Relaxed structures: P-3m1 Hf2N2S(0001) on P21 Te2O5(10-1)

7 cells of Hf2N2S(0001) on 2 of Te2O5(10-1), with [1-540] along [010]; the film is strained by +1.6% and −0.9% in the plane and −0.1% along its normal. The learned potential PET-MAD placed the film on the substrate, for up to three pairs of terminations. DFT then relaxed up to 6 Å on each side of the interface, with the rest of the substrate held and the rest of the film rigid, and the same atoms of each slab alone.

The interface (56 Hf, 56 N, 80 O, 28 S and 32 Te atoms), relaxed in r2SCAN+rVV10:
252
Lattice="-9.3615 0 0 -4.6808 -8.3112 0 0 0 60.48" pbc="T T F"
O -10.282 -6.954 7.846
O -5.601 -6.954 7.846
O -6.053 -1.431 8.358
O -1.373 -1.431 8.358
Te -9.463 -2.913 8.954
Te -4.783 -2.913 8.954
Te -9.876 -8.155 9.1
Te -5.196 -8.155 9.1
O -8.536 -1.233 9.4
O -3.856 -1.233 9.4
O -7.769 -3.708 9.603
O -3.088 -3.708 9.603
O -13.225 -6.954 9.926
O -8.544 -6.954 9.926
O -10.889 -8.264 10.706
O -6.208 -8.264 10.706
O -10.103 -3.033 10.802
O -5.422 -3.033 10.802
O -11.181 -5.562 10.898
O -6.5 -5.562 10.898
Te -12.19 -7.09 11.539
Te -7.51 -7.09 11.539
Te -7.087 -3.803 11.459
Te -2.406 -3.803 11.459
O -8.379 -0.31 12.181
O -3.698 -0.31 12.181
O -8.619 -5.717 12.398
O -3.938 -5.717 12.398
O -10.991 -7.137 13.09
O -6.311 -7.137 13.09
O -10.682 -4.25 13.242
O -6.001 -4.25 13.242
Te -9.352 -0.771 13.933
Te -4.672 -0.771 13.933
Te -9.866 -5.773 13.962
Te -5.186 -5.773 13.962
O -8.923 -7.326 14.56
O -4.242 -7.326 14.56
O -7.709 -1.413 14.554
O -3.029 -1.413 14.554
O -8.651 -4.667 14.929
O -3.97 -4.667 14.929
O -10.992 -6.002 15.508
O -6.311 -6.002 15.508
O -6.583 -3.343 15.877
O -1.902 -3.343 15.877
O -5.369 -0.944 15.883
O -0.688 -0.944 15.883
Te -7.526 -4.896 16.475
Te -2.845 -4.896 16.475
Te -7.012 -1.586 16.504
Te -2.331 -1.586 16.504
O -8.377 -6.415 17.125
O -3.696 -6.415 17.125
O -8.637 -3.568 17.373
O -3.957 -3.568 17.373
O -10.978 -4.968 17.992
O -6.297 -4.968 17.992
O -6.036 -2.12 18.24
O -1.356 -2.12 18.24
Te -9.352 -6.949 18.861
Te -4.672 -6.949 18.861
Te -9.866 -3.639 18.891
Te -5.186 -3.639 18.891
O -12.39 -7.591 19.483
O -7.709 -7.591 19.483
O -8.923 -5.192 19.488
O -4.242 -5.192 19.488
O -8.651 -2.533 19.858
O -3.97 -2.533 19.858
O -10.992 -3.868 20.436
O -6.311 -3.868 20.436
O -10.05 -7.122 20.811
O -5.369 -7.122 20.811
O -6.583 -1.209 20.806
O -1.902 -1.209 20.806
Te -11.693 -7.764 21.433
Te -7.012 -7.764 21.433
Te -7.526 -2.762 21.403
Te -2.845 -2.762 21.403
O -8.327 -4.324 22.013
O -3.76 -4.285 21.981
O -8.667 -1.399 22.21
O -3.961 -1.48 22.387
O -10.966 -2.863 22.9
O -6.359 -2.802 22.967
O -10.642 -8.278 23.237
O -1.403 -0.013 23.2
Te -4.871 -4.875 23.564
Te -9.372 -4.875 23.749
Te -9.805 -1.526 23.76
Te -5.223 -1.528 23.946
O -3.247 -5.71 24.084
O -8.822 -3.095 24.306
O -7.85 -5.745 24.396
O -4.401 -3.222 24.434
O -8.603 -0.326 24.638
O -3.885 -0.69 25.045
O -1.468 -1.853 25.312
O -6.359 -1.611 25.546
O -5.486 -5.301 25.571
O -10.249 -4.861 25.602
O -11.185 -7.269 25.948
Te -11.999 -5.473 26.027
Te -7.725 -0.407 26.362
Te -7.072 -5.692 26.464
Te -2.782 -1.315 26.515
O -7.038 -7.679 26.724
O -3.296 -3.102 26.808
O -8.727 -1.916 26.841
O -4.208 -7.221 26.902
O -4.098 -0.897 27.851
N -1.779 -1.472 28.294
N -6.138 -6.006 28.427
N -7.548 -0.326 28.432
N -12.038 -5.14 28.532
N -8.628 -3.945 28.707
N -9.304 -7.089 28.804
N -5.464 -2.805 28.773
Hf -9.123 -1.96 28.802
Hf -4.014 -6.689 28.863
Hf -3.442 -3.098 28.871
Hf -7.39 -7.777 28.976
Hf -5.666 -0.683 29.178
Hf -10.037 -5.34 29.337
Hf -6.703 -4.212 29.44
S -5.263 -8.175 30.709
S -3.824 -1.084 30.939
S -11.345 -7.036 31.03
S -4.615 -4.68 31.027
S -10.71 -3.381 30.996
S -7.345 -2.156 31.043
S -7.978 -5.825 31.134
Hf -9.325 -7.364 32.903
Hf -5.988 -6.177 32.902
Hf -12.015 -5.011 32.881
Hf -8.669 -3.805 32.894
Hf -5.321 -2.637 32.899
Hf -1.973 -1.462 32.899
Hf -7.977 -0.249 32.889
N -7.288 -7.801 33.319
N -3.981 -6.612 33.334
N -9.996 -5.399 33.341
N -6.643 -4.206 33.348
N -3.308 -3.034 33.339
N -9.325 -1.823 33.327
N -5.95 -0.661 33.331
N -9.346 -7.367 35.054
N -6.003 -6.18 35.054
N -12.021 -4.993 35.054
N -8.678 -3.805 35.054
N -5.334 -2.618 35.054
N -1.991 -1.431 35.054
N -8.009 -0.243 35.054
Hf -7.326 -7.771 35.495
Hf -3.983 -6.583 35.495
Hf -10.001 -5.396 35.495
Hf -6.657 -4.209 35.495
Hf -3.314 -3.021 35.495
Hf -9.332 -1.834 35.495
Hf -5.989 -0.647 35.495
S -5.321 -8.17 37.386
S -11.339 -6.983 37.386
S -7.996 -5.796 37.386
S -4.652 -4.608 37.386
S -10.67 -3.421 37.386
S -7.327 -2.234 37.386
S -3.984 -1.046 37.386
Hf -9.336 -7.374 39.279
Hf -5.993 -6.187 39.279
Hf -12.011 -4.999 39.279
Hf -8.668 -3.812 39.279
Hf -5.324 -2.625 39.279
Hf -1.981 -1.437 39.279
Hf -7.999 -0.25 39.279
N -7.316 -7.778 39.72
N -3.973 -6.59 39.72
N -9.991 -5.403 39.72
N -6.648 -4.216 39.72
N -3.304 -3.028 39.72
N -9.322 -1.841 39.72
N -5.979 -0.654 39.72
N -9.346 -7.367 41.44
N -6.003 -6.18 41.44
N -12.021 -4.993 41.44
N -8.678 -3.805 41.44
N -5.334 -2.618 41.44
N -1.991 -1.431 41.44
N -8.009 -0.243 41.44
Hf -7.326 -7.771 41.881
Hf -3.983 -6.583 41.881
Hf -10.001 -5.396 41.881
Hf -6.657 -4.209 41.881
Hf -3.314 -3.021 41.881
Hf -9.332 -1.834 41.881
Hf -5.989 -0.647 41.881
S -5.321 -8.17 43.772
S -11.339 -6.983 43.772
S -7.996 -5.796 43.772
S -4.652 -4.608 43.772
S -10.67 -3.421 43.772
S -7.327 -2.234 43.772
S -3.984 -1.046 43.772
Hf -9.336 -7.374 45.666
Hf -5.993 -6.187 45.666
Hf -12.011 -4.999 45.666
Hf -8.668 -3.812 45.666
Hf -5.324 -2.625 45.666
Hf -1.981 -1.437 45.666
Hf -7.999 -0.25 45.666
N -7.316 -7.778 46.106
N -3.973 -6.59 46.106
N -9.991 -5.403 46.106
N -6.648 -4.216 46.106
N -3.304 -3.028 46.106
N -9.322 -1.841 46.106
N -5.979 -0.654 46.106
N -9.346 -7.367 47.826
N -6.003 -6.18 47.826
N -12.021 -4.993 47.826
N -8.678 -3.805 47.826
N -5.334 -2.618 47.826
N -1.991 -1.431 47.826
N -8.009 -0.243 47.826
Hf -7.328 -7.77 48.271
Hf -3.984 -6.583 48.271
Hf -10.002 -5.395 48.271
Hf -6.659 -4.208 48.271
Hf -3.316 -3.021 48.271
Hf -9.334 -1.833 48.271
Hf -5.99 -0.646 48.271
S -5.332 -8.158 50.152
S -11.351 -6.971 50.152
S -8.007 -5.783 50.152
S -4.664 -4.596 50.152
S -10.682 -3.409 50.152
S -7.339 -2.221 50.152
S -3.995 -1.034 50.152
Hf -9.362 -7.355 52.045
Hf -6.019 -6.168 52.045
Hf -12.037 -4.98 52.045
Hf -8.694 -3.793 52.045
Hf -5.35 -2.606 52.045
Hf -2.007 -1.418 52.045
Hf -8.025 -0.231 52.045
N -7.348 -7.753 52.573
N -4.005 -6.566 52.573
N -10.023 -5.379 52.573
N -6.68 -4.191 52.573
N -3.336 -3.004 52.573
N -9.355 -1.817 52.573
N -6.011 -0.629 52.573

The strained slab of P-3m1 Hf2N2S(0001) alone (56 Hf, 56 N and 28 S atoms), relaxed in r2SCAN+rVV10:
140
Lattice="-9.3615 0 0 -4.6808 -8.3112 0 0 0 38.4" pbc="T T F"
N -9.363 -7.383 7.214
N -6.02 -6.195 7.214
N -12.038 -5.008 7.214
N -8.694 -3.821 7.214
N -5.351 -2.634 7.214
N -2.008 -1.447 7.214
N -8.026 -0.259 7.214
Hf -7.35 -7.782 7.737
Hf -4.007 -6.594 7.737
Hf -10.025 -5.407 7.737
Hf -6.681 -4.22 7.737
Hf -3.338 -3.032 7.737
Hf -9.356 -1.845 7.737
Hf -6.013 -0.658 7.737
S -5.353 -8.174 9.616
S -11.371 -6.987 9.616
S -8.027 -5.8 9.616
S -4.684 -4.612 9.616
S -10.702 -3.425 9.616
S -7.359 -2.237 9.616
S -4.015 -1.05 9.616
Hf -9.381 -7.369 11.514
Hf -6.038 -6.182 11.514
Hf -12.056 -4.995 11.514
Hf -8.713 -3.807 11.514
Hf -5.369 -2.62 11.514
Hf -2.026 -1.433 11.514
Hf -8.044 -0.245 11.514
N -7.362 -7.773 11.952
N -4.018 -6.586 11.952
N -10.036 -5.399 11.952
N -6.693 -4.211 11.952
N -3.35 -3.024 11.952
N -9.368 -1.837 11.952
N -6.024 -0.649 11.952
N -9.397 -7.359 13.669
N -6.054 -6.172 13.669
N -12.072 -4.985 13.669
N -8.728 -3.797 13.669
N -5.385 -2.61 13.669
N -2.042 -1.423 13.669
N -8.06 -0.235 13.669
Hf -7.377 -7.762 14.111
Hf -4.033 -6.575 14.111
Hf -10.051 -5.388 14.111
Hf -6.708 -4.2 14.111
Hf -3.365 -3.013 14.111
Hf -9.383 -1.826 14.111
Hf -6.039 -0.638 14.111
S -5.372 -8.162 16.002
S -11.39 -6.975 16.002
S -8.046 -5.787 16.002
S -4.703 -4.6 16.002
S -10.721 -3.413 16.002
S -7.378 -2.225 16.002
S -4.034 -1.038 16.002
Hf -9.387 -7.366 17.895
Hf -6.044 -6.179 17.895
Hf -12.062 -4.991 17.895
Hf -8.718 -3.804 17.895
Hf -5.375 -2.617 17.895
Hf -2.032 -1.429 17.895
Hf -8.05 -0.242 17.895
N -7.367 -7.769 18.336
N -4.024 -6.582 18.336
N -10.042 -5.395 18.336
N -6.698 -4.207 18.336
N -3.355 -3.02 18.336
N -9.373 -1.833 18.336
N -6.03 -0.646 18.336
N -9.397 -7.359 20.056
N -6.054 -6.172 20.056
N -12.072 -4.985 20.056
N -8.728 -3.797 20.056
N -5.385 -2.61 20.056
N -2.042 -1.423 20.056
N -8.06 -0.235 20.056
Hf -7.377 -7.762 20.497
Hf -4.033 -6.575 20.497
Hf -10.051 -5.388 20.497
Hf -6.708 -4.2 20.497
Hf -3.365 -3.013 20.497
Hf -9.383 -1.826 20.497
Hf -6.039 -0.638 20.497
S -5.372 -8.162 22.388
S -11.39 -6.975 22.388
S -8.046 -5.787 22.388
S -4.703 -4.6 22.388
S -10.721 -3.413 22.388
S -7.378 -2.225 22.388
S -4.034 -1.038 22.388
Hf -9.387 -7.366 24.282
Hf -6.044 -6.179 24.282
Hf -12.062 -4.991 24.282
Hf -8.718 -3.804 24.282
Hf -5.375 -2.617 24.282
Hf -2.032 -1.429 24.282
Hf -8.05 -0.242 24.282
N -7.367 -7.769 24.722
N -4.024 -6.582 24.722
N -10.042 -5.395 24.722
N -6.698 -4.207 24.722
N -3.355 -3.02 24.722
N -9.373 -1.833 24.722
N -6.03 -0.646 24.722
N -9.397 -7.359 26.442
N -6.054 -6.172 26.442
N -12.072 -4.985 26.442
N -8.728 -3.797 26.442
N -5.385 -2.61 26.442
N -2.042 -1.423 26.442
N -8.06 -0.235 26.442
Hf -7.378 -7.762 26.887
Hf -4.035 -6.575 26.887
Hf -10.053 -5.387 26.887
Hf -6.71 -4.2 26.887
Hf -3.366 -3.013 26.887
Hf -9.384 -1.825 26.887
Hf -6.041 -0.638 26.887
S -5.383 -8.15 28.768
S -11.401 -6.963 28.768
S -8.058 -5.775 28.768
S -4.715 -4.588 28.768
S -10.733 -3.401 28.768
S -7.389 -2.213 28.768
S -4.046 -1.026 28.768
Hf -9.413 -7.347 30.661
Hf -6.069 -6.159 30.661
Hf -12.088 -4.972 30.661
Hf -8.744 -3.785 30.661
Hf -5.401 -2.597 30.661
Hf -2.057 -1.41 30.661
Hf -8.075 -0.223 30.661
N -7.399 -7.745 31.189
N -4.056 -6.558 31.189
N -10.074 -5.37 31.189
N -6.73 -4.183 31.189
N -3.387 -2.996 31.189
N -9.405 -1.809 31.189
N -6.062 -0.621 31.189
